Relaxed structures from a DFT study of Sb on Si's site at the 30° Shockley partial in Si (Fd-3m)

They can include metastable forms and reference structures, such as a clean host or a free molecule. Learned potentials proposed many of the starting structures, and made any amorphous part.

The defect in the dipole's cell (SbSi575, charge -1), relaxed in r2SCAN:
576
Lattice="20.5541 -18.8822 0.9265 19.5229 18.8822 -0.7957 0 0 15.3992" pbc="T T T"
Si 11.99 9.024 -0.319
Si 27.563 9.828 -0.265
Si 16.495 5.887 -0.156
Si 25.375 6.675 -0.181
Si 25.358 9.023 -0.188
Si 14.23 9.803 -0.208
Si 14.258 12.171 -0.189
Si 21.012 2.742 -0.052
Si 16.549 3.531 -0.087
Si 23.219 3.535 -0.078
Si 23.165 5.886 -0.132
Si 18.72 6.668 -0.13
Si 18.703 9.024 -0.145
Si 20.926 9.807 -0.14
Si 20.938 12.164 -0.11
Si 16.499 12.948 -0.122
Si 23.157 12.949 -0.134
Si 23.195 15.305 -0.066
Si 16.564 15.307 -0.048
Si 18.804 16.107 -0.021
Si 12.384 -0.413 0.148
Si 18.916 -0.398 0.084
Si 14.555 0.388 0.075
Si 21.118 0.389 0.062
Si 19.055 -2.75 0.187
Si 12.429 -2.779 0.273
Si 25.76 -2.742 0.256
Si 28.074 -6.677 0.405
Si 10.29 -6.033 0.439
Si 10.289 -3.724 0.441
Si 30.276 -3.486 0.434
Si 30.308 -5.87 0.507
Si 8.049 -6.723 0.557
Si 5.879 -2.773 0.673
Si 32.577 -2.919 0.79
Si 5.957 -0.393 0.851
Si 3.793 0.41 0.942
Si 39.556 -0.406 1.066
Si 37.367 0.409 1.117
Sb 32.785 -0.367 1.231
Si 4.07 2.764 1.165
Si 6.339 3.528 1.248
Si 6.381 5.892 1.325
Si 33.113 3.601 1.432
Si 33.135 5.947 1.477
Si 8.63 6.644 1.522
Si 28.693 6.723 1.607
Si 28.686 9.06 1.631
Si 10.875 9.831 1.582
Si 9.191 -0.624 1.722
Si 10.953 2.692 1.682
Si 30.882 2.931 1.659
Si 13.134 5.876 1.68
Si 26.497 5.902 1.733
Si 15.354 9.027 1.731
Si 24.249 9.801 1.746
Si 24.339 2.748 1.847
Si 13.176 3.514 1.763
Si 26.536 3.549 1.784
Si 19.837 5.882 1.803
Si 15.364 6.665 1.754
Si 22.053 6.667 1.794
Si 22.033 9.019 1.781
Si 17.586 9.807 1.777
Si 24.253 12.149 1.773
Si 17.606 12.167 1.807
Si 19.835 12.953 1.824
Si 28.764 -0.394 1.943
Si 24.47 0.396 1.938
Si 17.676 2.743 1.859
Si 19.892 3.528 1.863
Si 19.889 15.31 1.897
Si 22.114 16.107 1.882
Si 15.601 -0.401 2.047
Si 22.267 -0.399 1.978
Si 11.251 0.367 2.045
Si 17.805 0.391 2.007
Si 17.969 -16.104 2.092
Si 20.198 -15.315 2.078
Si 20.183 -3.535 2.12
Si 15.732 -2.754 2.137
Si 22.4 -2.751 2.125
Si 20.246 -12.958 2.154
Si 15.825 -12.154 2.205
Si 22.477 -12.177 2.172
Si 15.825 -9.804 2.233
Si 22.492 -9.818 2.204
Si 18.043 -9.024 2.198
Si 18.021 -6.672 2.187
Si 24.711 -6.679 2.23
Si 13.575 -5.905 2.249
Si 20.239 -5.889 2.178
Si 13.534 -3.552 2.2
Si 26.895 -3.53 2.223
Si 11.386 -9.061 2.35
Si 24.725 -9.041 2.252
Si 26.941 -5.892 2.307
Si 9.173 -2.884 2.332
Si 29.123 -2.713 2.311
Si 29.199 -9.857 2.406
Si 11.378 -6.723 2.375
Si 30.725 0.716 2.37
Si 31.443 -6.671 2.468
Si 6.942 -5.955 2.501
Si 6.964 -3.617 2.548
Si 33.698 -5.933 2.662
Si 33.749 -3.572 2.747
Si 7.26 0.364 2.701
Si 36.011 -2.78 2.808
Si 2.722 -0.407 2.859
Si 0.533 0.402 2.91
Si 36.312 -0.426 3.039
Si 7.483 2.704 3.156
Si 34.192 0.451 3.261
Si 34.209 2.821 3.33
Si 32.026 6.721 3.423
Si 9.754 3.431 3.54
Si 9.755 5.821 3.479
Si 11.99 9.023 3.534
Si 29.771 3.743 3.564
Si 29.779 6.048 3.551
Si 11.989 6.644 3.58
Si 14.229 9.804 3.647
Si 27.578 9.813 3.584
Si 14.317 2.733 3.728
Si 27.637 2.776 3.713
Si 16.491 5.882 3.694
Si 23.174 5.885 3.716
Si 18.716 6.665 3.721
Si 25.385 6.678 3.666
Si 18.703 9.022 3.704
Si 25.364 9.027 3.661
Si 20.926 9.808 3.709
Si 14.254 12.171 3.676
Si 20.944 12.165 3.737
Si 16.493 12.952 3.734
Si 23.166 12.951 3.713
Si 21.02 2.743 3.796
Si 16.542 3.524 3.765
Si 23.226 3.532 3.77
Si 16.547 15.312 3.813
Si 23.217 15.308 3.779
Si 18.788 16.107 3.835
Si 18.955 -0.396 3.923
Si 25.5 -0.398 3.916
Si 21.157 0.391 3.901
Si 27.667 0.406 3.854
Si 21.282 -16.113 3.996
Si 16.902 -15.293 4.045
Si 23.524 -15.321 4.024
Si 19.063 -2.749 4.035
Si 14.446 0.385 3.955
Si 23.581 -12.962 4.101
Si 16.927 -12.94 4.114
Si 19.147 -12.163 4.089
Si 19.153 -9.808 4.12
Si 21.377 -9.03 4.126
Si 21.356 -6.674 4.112
Si 16.909 -5.891 4.113
Si 23.581 -5.897 4.141
Si 16.855 -3.539 4.061
Si 23.526 -3.541 4.072
Si 12.422 -2.775 4.13
Si 25.744 -2.743 4.113
Si 12.234 -0.43 4.053
Si 25.824 -12.189 4.167
Si 12.511 -9.829 4.244
Si 25.847 -9.822 4.19
Si 14.716 -9.025 4.168
Si 14.698 -6.677 4.162
Si 28.087 -9.042 4.304
Si 28.089 -6.663 4.256
Si 10.246 -5.912 4.296
Si 10.23 -3.552 4.305
Si 30.333 -3.459 4.293
Si 8.046 -6.723 4.408
Si 30.327 -5.847 4.355
Si 5.92 -2.792 4.515
Si 6.137 -0.431 4.639
Si 32.617 -2.738 4.65
Si 3.93 0.392 4.745
Si 30.904 0.632 4.785
Si 32.956 -0.405 5.049
Si 39.505 -0.408 4.956
Si 37.314 0.4 5.025
Si 4.09 2.756 5.005
Si 6.353 3.518 5.081
Si 6.391 5.886 5.166
Si 33.125 3.64 5.272
Si 33.138 5.973 5.331
Si 30.923 2.894 5.392
Si 8.636 6.645 5.367
Si 10.875 9.838 5.432
Si 10.925 2.677 5.547
Si 13.126 5.865 5.533
Si 28.685 6.735 5.513
Si 28.684 9.069 5.508
Si 13.16 3.498 5.618
Si 26.527 3.553 5.638
Si 26.49 5.905 5.59
Si 15.359 6.657 5.604
Si 22.055 6.666 5.64
Si 15.354 9.018 5.58
Si 22.033 9.017 5.629
Si 17.586 9.803 5.626
Si 24.248 9.799 5.596
Si 24.249 12.147 5.626
Si 28.95 -0.359 5.709
Si 17.681 2.744 5.705
Si 24.331 2.749 5.706
Si 19.895 3.529 5.71
Si 19.839 5.882 5.651
Si 17.61 12.163 5.653
Si 19.839 12.952 5.67
Si 19.896 15.309 5.739
Si 22.124 16.107 5.722
Si 17.828 0.392 5.828
Si 24.431 0.397 5.838
Si 20.19 -15.315 5.936
Si 15.634 -0.402 5.852
Si 22.24 -0.401 5.858
Si 17.962 -16.111 5.955
Si 20.242 -12.957 6.008
Si 22.472 -12.172 6.026
Si 18.045 -9.021 6.05
Si 18.02 -6.669 6.042
Si 20.237 -5.889 6.031
Si 13.54 -3.556 6.048
Si 20.18 -3.536 5.973
Si 15.738 -2.755 5.978
Si 22.395 -2.752 5.979
Si 11.099 0.347 5.994
Si 15.83 -12.145 6.054
Si 15.828 -9.798 6.084
Si 22.492 -9.813 6.054
Si 24.727 -9.034 6.103
Si 24.718 -6.671 6.08
Si 13.58 -5.907 6.091
Si 26.913 -3.513 6.068
Si 29.147 -2.689 6.141
Si 11.387 -9.065 6.174
Si 11.382 -6.728 6.175
Si 26.951 -5.88 6.154
Si 29.202 -9.856 6.254
Si 31.441 -6.663 6.32
Si 9.147 -2.872 6.31
Si 6.936 -5.959 6.355
Si 6.947 -3.622 6.427
Si 33.686 -5.902 6.513
Si 33.729 -3.532 6.594
Si 35.991 -2.764 6.67
Si 2.785 -0.406 6.657
Si 0.594 0.4 6.721
Si 7.099 0.393 6.653
Si 36.151 -0.4 6.927
Si 9.149 -0.62 6.966
Si 33.944 0.429 7.044
Si 7.455 2.723 7.026
Si 34.161 2.792 7.168
Si 9.748 5.828 7.332
Si 32.024 6.73 7.277
Si 9.739 3.441 7.396
Si 29.835 3.561 7.392
Si 29.823 5.92 7.391
Si 11.986 6.646 7.429
Si 11.99 9.024 7.381
Si 27.562 9.83 7.437
Si 16.496 5.885 7.543
Si 25.374 6.675 7.52
Si 25.358 9.023 7.512
Si 14.23 9.807 7.49
Si 14.256 12.174 7.509
Si 27.824 0.427 7.644
Si 14.331 2.733 7.574
Si 21.011 2.742 7.649
Si 27.646 2.772 7.555
Si 16.549 3.53 7.612
Si 23.217 3.535 7.624
Si 23.164 5.886 7.568
Si 18.72 6.667 7.57
Si 18.704 9.023 7.554
Si 20.927 9.807 7.559
Si 20.939 12.163 7.588
Si 23.158 12.949 7.565
Si 16.498 12.952 7.576
Si 16.56 15.311 7.649
Si 23.196 15.305 7.632
Si 25.617 -0.394 7.735
Si 18.802 16.107 7.677
Si 21.297 -16.113 7.84
Si 12.385 -0.413 7.848
Si 18.914 -0.398 7.785
Si 14.556 0.388 7.775
Si 21.116 0.389 7.764
Si 16.865 -15.312 7.897
Si 23.537 -15.322 7.864
Si 23.588 -12.963 7.944
Si 19.137 -12.17 7.94
Si 16.847 -3.537 7.913
Si 23.533 -3.535 7.92
Si 19.054 -2.75 7.887
Si 16.913 -12.954 7.965
Si 25.831 -12.194 8.011
Si 19.151 -9.813 7.97
Si 25.85 -9.825 8.037
Si 14.71 -9.028 8.019
Si 21.376 -9.031 7.976
Si 14.688 -6.679 8.015
Si 21.36 -6.674 7.961
Si 16.899 -5.889 7.965
Si 23.586 -5.892 7.989
Si 12.429 -2.779 7.973
Si 25.757 -2.742 7.958
Si 12.494 -9.808 8.098
Si 28.087 -6.662 8.106
Si 10.29 -6.033 8.137
Si 10.289 -3.725 8.14
Si 30.321 -3.447 8.144
Si 28.088 -9.042 8.152
Si 30.321 -5.838 8.206
Si 8.048 -6.722 8.258
Si 5.88 -2.774 8.372
Si 32.592 -2.714 8.515
Si 5.961 -0.394 8.549
Si 3.799 0.41 8.638
Si 39.556 -0.408 8.761
Si 37.366 0.4 8.81
Si 4.072 2.764 8.864
Si 6.34 3.529 8.947
Si 32.808 -0.371 8.966
Si 6.383 5.893 9.024
Si 33.109 3.618 9.131
Si 33.134 5.956 9.178
Si 8.631 6.646 9.221
Si 28.692 6.725 9.312
Si 28.685 9.062 9.333
Si 10.876 9.836 9.279
Si 9.192 -0.624 9.422
Si 10.953 2.691 9.381
Si 30.901 2.883 9.355
Si 13.135 5.875 9.379
Si 26.496 5.902 9.433
Si 15.356 9.024 9.426
Si 24.249 9.802 9.446
Si 24.339 2.749 9.547
Si 13.176 3.514 9.463
Si 26.536 3.55 9.485
Si 19.836 5.882 9.504
Si 15.365 6.664 9.452
Si 22.053 6.667 9.494
Si 22.033 9.019 9.481
Si 17.586 9.807 9.475
Si 24.253 12.15 9.473
Si 17.607 12.167 9.502
Si 19.836 12.952 9.522
Si 28.82 -0.376 9.642
Si 24.468 0.396 9.642
Si 17.676 2.743 9.56
Si 19.891 3.528 9.564
Si 19.89 15.309 9.593
Si 22.116 16.106 9.581
Si 15.601 -0.401 9.747
Si 22.266 -0.399 9.68
Si 11.252 0.367 9.745
Si 17.804 0.392 9.707
Si 17.97 -16.113 9.791
Si 20.196 -15.317 9.777
Si 20.183 -3.535 9.82
Si 15.732 -2.754 9.837
Si 22.399 -2.751 9.825
Si 20.245 -12.96 9.853
Si 15.824 -12.152 9.905
Si 22.476 -12.177 9.872
Si 15.826 -9.803 9.933
Si 22.492 -9.818 9.903
Si 18.043 -9.023 9.897
Si 18.022 -6.671 9.887
Si 24.712 -6.679 9.929
Si 13.575 -5.904 9.949
Si 20.239 -5.889 9.878
Si 13.534 -3.552 9.899
Si 26.899 -3.528 9.921
Si 24.725 -9.041 9.951
Si 26.942 -5.889 10.005
Si 9.174 -2.884 10.032
Si 29.121 -2.702 10
Si 30.88 0.62 9.953
Si 29.202 -9.854 10.104
Si 11.385 -9.056 10.051
Si 11.377 -6.72 10.075
Si 31.446 -6.665 10.161
Si 6.941 -5.954 10.201
Si 6.964 -3.616 10.248
Si 33.696 -5.911 10.349
Si 33.745 -3.546 10.415
Si 7.261 0.364 10.401
Si 36.011 -2.774 10.505
Si 2.729 -0.407 10.554
Si 0.542 0.401 10.6
Si 36.292 -0.419 10.724
Si 34.131 0.396 10.791
Si 7.484 2.704 10.856
Si 34.202 2.775 11
Si 32.023 6.727 11.119
Si 9.754 3.431 11.239
Si 29.784 3.721 11.245
Si 9.755 5.821 11.178
Si 29.784 6.03 11.244
Si 11.99 9.023 11.23
Si 11.989 6.645 11.278
Si 14.229 9.803 11.339
Si 27.578 9.815 11.285
Si 14.317 2.733 11.428
Si 27.644 2.774 11.41
Si 16.49 5.882 11.394
Si 23.174 5.886 11.416
Si 18.715 6.666 11.421
Si 25.384 6.679 11.366
Si 18.702 9.023 11.403
Si 25.364 9.028 11.361
Si 20.926 9.809 11.409
Si 14.255 12.169 11.355
Si 20.943 12.166 11.437
Si 16.494 12.95 11.43
Si 23.166 12.952 11.413
Si 27.689 0.408 11.538
Si 21.02 2.744 11.496
Si 16.541 3.525 11.465
Si 23.226 3.534 11.47
Si 16.552 15.309 11.502
Si 23.216 15.309 11.478
Si 18.792 16.105 11.532
Si 18.954 -0.395 11.623
Si 25.518 -0.396 11.61
Si 21.156 0.392 11.602
Si 21.285 -16.113 11.693
Si 16.888 -15.308 11.738
Si 23.526 -15.32 11.722
Si 19.062 -2.748 11.735
Si 14.445 0.385 11.655
Si 16.922 -12.951 11.81
Si 23.582 -12.962 11.799
Si 19.143 -12.168 11.786
Si 19.151 -9.812 11.818
Si 21.375 -9.032 11.824
Si 21.356 -6.676 11.811
Si 16.909 -5.89 11.813
Si 23.581 -5.897 11.839
Si 16.855 -3.538 11.76
Si 23.525 -3.541 11.771
Si 12.422 -2.775 11.83
Si 25.744 -2.742 11.809
Si 12.233 -0.43 11.753
Si 25.825 -12.189 11.866
Si 12.509 -9.825 11.945
Si 25.848 -9.822 11.889
Si 14.716 -9.025 11.867
Si 14.698 -6.677 11.861
Si 28.087 -9.042 12.002
Si 28.089 -6.663 11.953
Si 10.246 -5.912 11.997
Si 30.328 -5.847 12.049
Si 10.23 -3.551 12.005
Si 30.335 -3.46 11.979
Si 8.046 -6.721 12.109
Si 5.92 -2.792 12.215
Si 32.623 -2.746 12.331
Si 6.136 -0.43 12.34
Si 3.929 0.392 12.445
Si 30.923 0.616 12.412
Si 39.517 -0.409 12.642
Si 32.977 -0.41 12.658
Si 37.332 0.401 12.691
Si 4.089 2.755 12.704
Si 6.353 3.517 12.781
Si 33.126 3.634 12.937
Si 6.39 5.885 12.865
Si 33.139 5.968 13.019
Si 30.932 2.867 13.073
Si 8.636 6.643 13.065
Si 10.875 9.833 13.13
Si 10.925 2.678 13.247
Si 13.125 5.866 13.232
Si 28.689 6.729 13.203
Si 28.685 9.064 13.205
Si 13.16 3.499 13.318
Si 26.53 3.553 13.332
Si 26.492 5.905 13.289
Si 15.358 6.658 13.303
Si 22.054 6.666 13.34
Si 15.353 9.021 13.277
Si 22.032 9.018 13.329
Si 17.585 9.803 13.325
Si 24.248 9.799 13.296
Si 24.249 12.147 13.327
Si 28.976 -0.358 13.39
Si 17.681 2.745 13.405
Si 24.334 2.75 13.403
Si 19.895 3.529 13.41
Si 19.838 5.883 13.351
Si 17.61 12.163 13.351
Si 19.839 12.952 13.37
Si 19.896 15.309 13.438
Si 22.124 16.108 13.422
Si 17.828 0.393 13.529
Si 24.437 0.397 13.53
Si 17.965 -16.11 13.645
Si 20.193 -15.314 13.632
Si 15.633 -0.402 13.553
Si 22.244 -0.4 13.555
Si 20.243 -12.957 13.704
Si 22.473 -12.172 13.724
Si 15.83 -12.147 13.748
Si 18.045 -9.021 13.748
Si 18.02 -6.67 13.741
Si 20.238 -5.889 13.73
Si 13.54 -3.556 13.748
Si 20.18 -3.535 13.673
Si 15.738 -2.755 13.678
Si 22.396 -2.752 13.678
Si 11.098 0.348 13.694
Si 15.828 -9.8 13.782
Si 22.492 -9.813 13.753
Si 24.726 -9.035 13.802
Si 24.717 -6.672 13.778
Si 13.58 -5.907 13.791
Si 26.91 -3.515 13.764
Si 29.144 -2.692 13.823
Si 11.387 -9.065 13.876
Si 11.382 -6.728 13.876
Si 26.95 -5.882 13.851
Si 29.201 -9.858 13.952
Si 31.439 -6.668 14.013
Si 9.147 -2.871 14.01
Si 6.935 -5.958 14.055
Si 6.946 -3.621 14.127
Si 33.692 -5.929 14.2
Si 33.748 -3.564 14.25
Si 36.004 -2.776 14.365
Si 2.782 -0.405 14.357
Si 0.589 0.4 14.419
Si 7.096 0.393 14.354
Si 36.218 -0.415 14.605
Si 34.063 0.482 14.55
Si 9.148 -0.619 14.666
Si 7.454 2.723 14.726
Si 34.174 2.828 14.843
Si 9.747 5.827 15.032
Si 32.028 6.72 14.97
Si 9.738 3.441 15.096
Si 29.834 3.556 15.069
Si 29.825 5.916 15.083
Si 11.985 6.646 15.129
Si 27.829 0.428 15.323
Si 14.33 2.734 15.274
Si 27.645 2.772 15.252
Si 25.62 -0.394 15.426
Si 21.295 -16.114 15.538
Si 16.882 -15.299 15.589
Si 23.536 -15.324 15.563
Si 23.586 -12.965 15.643
Si 19.142 -12.166 15.638
Si 16.847 -3.537 15.612
Si 23.534 -3.534 15.619
Si 16.918 -12.944 15.661
Si 25.828 -12.198 15.711
Si 19.153 -9.81 15.669
Si 25.845 -9.831 15.736
Si 14.71 -9.03 15.718
Si 21.378 -9.029 15.675
Si 14.688 -6.681 15.714
Si 21.361 -6.672 15.66
Si 16.899 -5.89 15.664
Si 23.588 -5.892 15.688
Si 12.496 -9.815 15.797
Si 28.083 -9.052 15.852
